Relaxed structures from a DFT study of InCl3 adsorbed on bare Co(0001)

They can include metastable forms and reference structures, such as a clean host or a free molecule. Learned potentials proposed many of the starting structures, and made any amorphous part.

A slab (Cl3Co64In, net moment 115.8 μB), relaxed in r2SCAN+rVV10 with the first 32 atoms held:
68
Lattice="9.8533 0 0 -4.9267 8.5332 0 0 0 27" pbc="T T F"
Co 0 1.422 5
Co 2.463 1.422 5
Co 4.927 1.422 5
Co 7.39 1.422 5
Co -1.232 3.555 5
Co 1.232 3.555 5
Co 3.695 3.555 5
Co 6.158 3.555 5
Co -2.463 5.689 5
Co 0 5.689 5
Co 2.463 5.689 5
Co 4.927 5.689 5
Co -3.695 7.822 5
Co -1.232 7.822 5
Co 1.232 7.822 5
Co 3.695 7.822 5
Co 1.232 0.711 7.001
Co 3.695 0.711 7.001
Co 6.158 0.711 7.001
Co 8.622 0.711 7.001
Co 0 2.844 7.001
Co 2.463 2.844 7.001
Co 4.927 2.844 7.001
Co 7.39 2.844 7.001
Co -1.232 4.978 7.001
Co 1.232 4.978 7.001
Co 3.695 4.978 7.001
Co 6.158 4.978 7.001
Co -2.463 7.111 7.001
Co 0 7.111 7.001
Co 2.463 7.111 7.001
Co 4.927 7.111 7.001
Co 2.426 1.443 8.99
Co 2.425 5.706 9.043
Co 1.189 7.847 9.043
Co 3.661 7.847 9.042
Co 7.351 1.443 9.054
Co -0.053 1.47 9.073
Co 4.902 1.468 9.073
Co -1.258 3.571 9.081
Co 1.164 3.577 9.073
Co 3.686 3.575 9.068
Co 6.109 3.571 9.082
Co -2.502 5.723 9.082
Co -0.037 5.712 9.054
Co 4.887 5.712 9.052
Co -3.717 7.82 9.069
Co -1.284 7.82 9.073
Co 1.191 0.725 10.902
Co 3.673 0.724 10.908
Co 2.431 2.872 10.901
Co 6.128 0.722 10.975
Co 8.589 0.722 10.976
Co 7.358 2.866 10.977
Co -1.266 4.995 10.977
Co 1.206 5 10.976
Co 3.657 4.997 10.972
Co 6.129 4.995 10.978
Co -0.025 7.132 10.975
Co 2.433 7.128 10.966
Co 4.89 7.134 10.972
Co -0.021 2.856 11.193
Co 4.884 2.855 11.196
Co -2.494 7.142 11.196
In 2.429 1.446 13.156
Cl 0.296 2.67 13.668
Cl 4.559 2.671 13.674
Cl -2.501 7.518 13.668

A slab (Cl3Co64In, net moment 115.6 μB), relaxed in r2SCAN+rVV10 with the first 32 atoms held:
68
Lattice="9.8533 0 0 -4.9267 8.5332 0 0 0 27" pbc="T T F"
Co 0 1.422 5
Co 2.463 1.422 5
Co 4.927 1.422 5
Co 7.39 1.422 5
Co -1.232 3.555 5
Co 1.232 3.555 5
Co 3.695 3.555 5
Co 6.158 3.555 5
Co -2.463 5.689 5
Co 0 5.689 5
Co 2.463 5.689 5
Co 4.927 5.689 5
Co -3.695 7.822 5
Co -1.232 7.822 5
Co 1.232 7.822 5
Co 3.695 7.822 5
Co 1.232 0.711 7.001
Co 3.695 0.711 7.001
Co 6.158 0.711 7.001
Co 8.622 0.711 7.001
Co 0 2.844 7.001
Co 2.463 2.844 7.001
Co 4.927 2.844 7.001
Co 7.39 2.844 7.001
Co -1.232 4.978 7.001
Co 1.232 4.978 7.001
Co 3.695 4.978 7.001
Co 6.158 4.978 7.001
Co -2.463 7.111 7.001
Co 0 7.111 7.001
Co 2.463 7.111 7.001
Co 4.927 7.111 7.001
Co -0.017 1.402 9.006
Co -1.318 3.581 9.014
Co 1.221 3.615 9.007
Co 3.672 3.574 9.048
Co -2.504 5.725 9.048
Co 4.889 5.711 9.043
Co 3.649 7.833 9.049
Co 2.404 1.433 9.089
Co 4.883 1.442 9.055
Co 7.354 1.468 9.09
Co 6.133 3.57 9.106
Co -0.016 5.694 9.088
Co 2.414 5.704 9.112
Co -1.263 7.838 9.056
Co -3.731 7.858 9.111
Co 1.197 7.85 9.054
Co -0.028 2.863 10.779
Co 3.67 0.73 10.982
Co 6.127 0.726 10.981
Co 8.609 0.735 10.953
Co 2.425 2.874 10.953
Co 4.887 2.859 10.987
Co -1.265 4.983 10.955
Co 3.677 4.993 10.985
Co 6.126 5.005 10.983
Co -2.483 7.121 10.988
Co -0.031 7.131 10.98
Co 2.437 7.143 10.988
Co 4.89 7.12 10.986
Co 1.199 0.743 11.179
Co 7.376 2.86 11.178
Co 1.194 4.983 11.184
In 0.047 2.862 13.201
Cl 1.306 0.779 13.71
Cl 7.462 2.799 13.703
Cl 1.173 5.017 13.723

A slab (Cl3Co64In, net moment 115.5 μB), relaxed in r2SCAN+rVV10 with the first 32 atoms held:
68
Lattice="9.8533 0 0 -4.9267 8.5332 0 0 0 27" pbc="T T F"
Co 0 1.422 5
Co 2.463 1.422 5
Co 4.927 1.422 5
Co 7.39 1.422 5
Co -1.232 3.555 5
Co 1.232 3.555 5
Co 3.695 3.555 5
Co 6.158 3.555 5
Co -2.463 5.689 5
Co 0 5.689 5
Co 2.463 5.689 5
Co 4.927 5.689 5
Co -3.695 7.822 5
Co -1.232 7.822 5
Co 1.232 7.822 5
Co 3.695 7.822 5
Co 1.232 0.711 7.001
Co 3.695 0.711 7.001
Co 6.158 0.711 7.001
Co 8.622 0.711 7.001
Co 0 2.844 7.001
Co 2.463 2.844 7.001
Co 4.927 2.844 7.001
Co 7.39 2.844 7.001
Co -1.232 4.978 7.001
Co 1.232 4.978 7.001
Co 3.695 4.978 7.001
Co 6.158 4.978 7.001
Co -2.463 7.111 7.001
Co 0 7.111 7.001
Co 2.463 7.111 7.001
Co 4.927 7.111 7.001
Co 7.338 1.442 9.044
Co -1.257 3.58 9.036
Co -0.042 5.729 9.047
Co -0.03 1.447 9.059
Co 2.429 1.449 9.087
Co 4.891 1.443 9.072
Co 1.203 3.577 9.06
Co 3.648 3.587 9.069
Co 6.115 3.598 9.056
Co -2.514 5.711 9.061
Co 2.435 5.722 9.067
Co 4.894 5.716 9.088
Co 1.196 7.847 9.101
Co 3.656 7.843 9.064
Co -3.737 7.856 9.061
Co -1.264 7.856 9.067
Co 1.188 4.987 10.944
Co -2.48 7.122 10.943
Co 1.157 0.717 11.037
Co 3.673 0.734 11.028
Co 8.593 0.763 10.951
Co -0.066 2.888 10.97
Co 2.43 2.915 11.049
Co 4.913 2.862 10.956
Co 7.374 2.877 10.957
Co -1.265 4.999 10.965
Co 3.631 4.982 11.033
Co -0.069 7.107 11.043
Co 2.439 7.13 11.022
Co 4.889 7.182 11.021
Co 6.133 0.776 11.066
Co 6.158 4.98 11.069
Cl 2.405 1.44 12.873
Cl 4.849 5.775 12.879
Cl 1.2 7.761 12.904
In 6.461 2.519 13.383

A slab (Cl3Co64In, net moment 104.1 μB), relaxed in rev-vdW-DF2 with the first 32 atoms held:
68
Lattice="9.8918 0 0 -4.9459 8.5665 0 0 0 27.1053" pbc="T T F"
Co 0 1.428 5.019
Co 2.473 1.428 5.019
Co 4.946 1.428 5.019
Co 7.419 1.428 5.019
Co -1.237 3.569 5.019
Co 1.237 3.569 5.019
Co 3.709 3.569 5.019
Co 6.182 3.569 5.019
Co -2.473 5.711 5.019
Co 0 5.711 5.019
Co 2.473 5.711 5.019
Co 4.946 5.711 5.019
Co -3.709 7.853 5.019
Co -1.237 7.853 5.019
Co 1.237 7.853 5.019
Co 3.709 7.853 5.019
Co 1.237 0.714 7.028
Co 3.709 0.714 7.028
Co 6.182 0.714 7.028
Co 8.656 0.714 7.028
Co 0 2.855 7.028
Co 2.473 2.855 7.028
Co 4.946 2.855 7.028
Co 7.419 2.855 7.028
Co -1.237 4.997 7.028
Co 1.237 4.997 7.028
Co 3.709 4.997 7.028
Co 6.182 4.997 7.028
Co -2.473 7.139 7.028
Co 0 7.139 7.028
Co 2.473 7.139 7.028
Co 4.946 7.139 7.028
Co 0.005 1.437 9.055
Co 2.483 1.423 9.055
Co 4.947 1.427 9.095
Co 7.419 1.427 9.07
Co -1.235 3.566 9.076
Co 1.236 3.572 9.074
Co 3.726 3.57 9.06
Co 6.187 3.563 9.074
Co -2.461 5.716 9.07
Co 0.011 5.711 9.083
Co 2.47 5.702 9.063
Co 4.947 5.711 9.055
Co -3.698 7.841 9.062
Co -1.232 7.846 9.077
Co 1.24 7.854 9.063
Co 3.716 7.851 9.051
Co 1.207 0.711 10.978
Co 3.677 0.718 11.033
Co 6.219 0.703 11.033
Co 8.685 0.691 10.991
Co 0.016 2.832 11.05
Co 2.513 2.855 10.977
Co 7.419 2.852 11.022
Co -1.256 4.984 11.014
Co 3.713 4.999 11.003
Co 6.169 5.022 10.981
Co 2.493 7.133 10.986
Co 4.945 7.139 11.001
Co 0.031 7.152 11.022
Co 4.931 2.872 11.069
Co 1.268 4.993 11.06
Co -2.499 7.138 11.062
Cl 6.215 2.137 12.89
Cl -0.053 4.343 12.918
Cl -1.191 7.789 12.917
In 1.803 1.779 13.403

A slab (Cl3Co64In, net moment 105.9 μB), relaxed in vdW-DF2 with the first 32 atoms held:
68
Lattice="10.2031 0 0 -5.1016 8.8362 0 0 0 27.9585" pbc="T T F"
Co 0 1.472 5.178
Co 2.55 1.472 5.178
Co 5.102 1.472 5.178
Co 7.652 1.472 5.178
Co -1.276 3.681 5.178
Co 1.276 3.681 5.178
Co 3.826 3.681 5.178
Co 6.377 3.681 5.178
Co -2.55 5.891 5.178
Co 0 5.891 5.178
Co 2.55 5.891 5.178
Co 5.102 5.891 5.178
Co -3.826 8.1 5.178
Co -1.276 8.1 5.178
Co 1.276 8.1 5.178
Co 3.826 8.1 5.178
Co 1.276 0.736 7.249
Co 3.826 0.736 7.249
Co 6.377 0.736 7.249
Co 8.928 0.736 7.249
Co 0 2.945 7.249
Co 2.55 2.945 7.249
Co 5.102 2.945 7.249
Co 7.652 2.945 7.249
Co -1.276 5.155 7.249
Co 1.276 5.155 7.249
Co 3.826 5.155 7.249
Co 6.377 5.155 7.249
Co -2.55 7.363 7.249
Co 0 7.363 7.249
Co 2.55 7.363 7.249
Co 5.102 7.363 7.249
Co 1.276 3.67 9.346
Co 3.851 3.673 9.345
Co -2.54 5.892 9.345
Co 0.015 5.883 9.333
Co 2.56 5.88 9.335
Co 1.292 8.104 9.34
Co 0.018 1.467 9.379
Co 2.563 1.461 9.354
Co 5.114 1.472 9.373
Co 7.662 1.462 9.382
Co -1.269 3.667 9.355
Co 6.385 3.663 9.363
Co 5.109 5.896 9.353
Co -3.818 8.084 9.376
Co -1.275 8.097 9.363
Co 3.849 8.099 9.366
Co 2.533 2.976 11.325
Co 3.823 5.149 11.335
Co 6.379 5.131 11.316
Co -1.261 5.179 11.315
Co 1.293 5.154 11.348
Co 0.019 7.321 11.317
Co 2.555 7.341 11.325
Co 1.314 0.739 11.362
Co 3.836 0.739 11.368
Co 6.384 0.682 11.378
Co 8.914 0.726 11.381
Co 0.023 2.961 11.393
Co 5.09 2.98 11.413
Co 7.672 2.983 11.377
Co -2.507 7.33 11.404
Co 5.074 7.336 11.412
Cl 5.117 1.44 13.391
Cl 8.899 2.206 13.407
Cl -3.797 8.053 13.383
In 1.938 2.644 14.06

A slab (Cl3Co64In, net moment 104 μB), relaxed in rev-vdW-DF2 with the first 32 atoms held:
68
Lattice="9.8918 0 0 -4.9459 8.5665 0 0 0 27.1053" pbc="T T F"
Co 0 1.428 5.019
Co 2.473 1.428 5.019
Co 4.946 1.428 5.019
Co 7.419 1.428 5.019
Co -1.237 3.569 5.019
Co 1.237 3.569 5.019
Co 3.709 3.569 5.019
Co 6.182 3.569 5.019
Co -2.473 5.711 5.019
Co 0 5.711 5.019
Co 2.473 5.711 5.019
Co 4.946 5.711 5.019
Co -3.709 7.853 5.019
Co -1.237 7.853 5.019
Co 1.237 7.853 5.019
Co 3.709 7.853 5.019
Co 1.237 0.714 7.028
Co 3.709 0.714 7.028
Co 6.182 0.714 7.028
Co 8.656 0.714 7.028
Co 0 2.855 7.028
Co 2.473 2.855 7.028
Co 4.946 2.855 7.028
Co 7.419 2.855 7.028
Co -1.237 4.997 7.028
Co 1.237 4.997 7.028
Co 3.709 4.997 7.028
Co 6.182 4.997 7.028
Co -2.473 7.139 7.028
Co 0 7.139 7.028
Co 2.473 7.139 7.028
Co 4.946 7.139 7.028
Co -1.224 3.569 9.047
Co 0.011 1.422 9.066
Co 2.48 1.425 9.08
Co 4.953 1.416 9.067
Co 7.411 1.419 9.055
Co 1.249 3.562 9.067
Co 3.703 3.573 9.068
Co 6.186 3.58 9.059
Co -2.475 5.704 9.064
Co 0.004 5.719 9.059
Co 2.487 5.711 9.073
Co 4.952 5.709 9.08
Co 1.242 7.849 9.087
Co 3.716 7.842 9.068
Co -3.714 7.857 9.067
Co -1.225 7.852 9.067
Co 1.21 0.704 11.048
Co 3.711 0.715 11.03
Co 8.666 0.737 10.981
Co 4.969 2.842 10.972
Co -0.027 2.87 10.996
Co 7.447 2.861 10.976
Co -1.236 4.984 10.995
Co 1.231 4.974 10.979
Co 3.698 4.981 11.046
Co -2.453 7.121 10.969
Co -0.024 7.117 11.048
Co 2.477 7.139 11.027
Co 4.946 7.166 11.035
Co 6.186 0.736 11.063
Co 2.476 2.88 11.054
Co 6.208 4.982 11.062
Cl 2.467 1.413 12.892
Cl 4.913 5.763 12.902
Cl 1.242 7.762 12.912
In 6.414 2.589 13.396

A slab (Cl3Co64In, net moment 106.1 μB), relaxed in vdW-DF2 with the first 32 atoms held:
68
Lattice="10.2031 0 0 -5.1016 8.8362 0 0 0 27.9585" pbc="T T F"
Co 0 1.472 5.178
Co 2.55 1.472 5.178
Co 5.102 1.472 5.178
Co 7.652 1.472 5.178
Co -1.276 3.681 5.178
Co 1.276 3.681 5.178
Co 3.826 3.681 5.178
Co 6.377 3.681 5.178
Co -2.55 5.891 5.178
Co 0 5.891 5.178
Co 2.55 5.891 5.178
Co 5.102 5.891 5.178
Co -3.826 8.1 5.178
Co -1.276 8.1 5.178
Co 1.276 8.1 5.178
Co 3.826 8.1 5.178
Co 1.276 0.736 7.249
Co 3.826 0.736 7.249
Co 6.377 0.736 7.249
Co 8.928 0.736 7.249
Co 0 2.945 7.249
Co 2.55 2.945 7.249
Co 5.102 2.945 7.249
Co 7.652 2.945 7.249
Co -1.276 5.155 7.249
Co 1.276 5.155 7.249
Co 3.826 5.155 7.249
Co 6.377 5.155 7.249
Co -2.55 7.363 7.249
Co 0 7.363 7.249
Co 2.55 7.363 7.249
Co 5.102 7.363 7.249
Co 7.65 1.463 9.342
Co -1.26 3.673 9.333
Co -2.549 5.878 9.349
Co 0.009 5.897 9.344
Co 0.022 1.463 9.355
Co 2.563 1.466 9.373
Co 5.113 1.455 9.357
Co 1.295 3.668 9.355
Co 3.824 3.682 9.358
Co 6.39 3.69 9.35
Co 2.574 5.889 9.368
Co 5.114 5.885 9.373
Co -3.825 8.102 9.359
Co -1.253 8.098 9.36
Co 1.288 8.088 9.38
Co 3.839 8.082 9.363
Co 8.945 0.762 11.316
Co 5.14 2.927 11.308
Co 7.675 2.945 11.347
Co -0.035 2.963 11.334
Co -1.269 5.138 11.332
Co 1.268 5.124 11.316
Co -2.521 7.339 11.303
Co 1.242 0.716 11.404
Co 3.832 0.736 11.375
Co 6.386 0.767 11.401
Co 2.558 2.983 11.405
Co 3.807 5.128 11.396
Co 6.419 5.134 11.407
Co -0.028 7.332 11.404
Co 2.556 7.363 11.379
Co 5.106 7.399 11.391
Cl 2.557 1.469 13.355
Cl 5.083 5.912 13.37
Cl 1.288 8.013 13.396
In 6.648 2.616 13.95
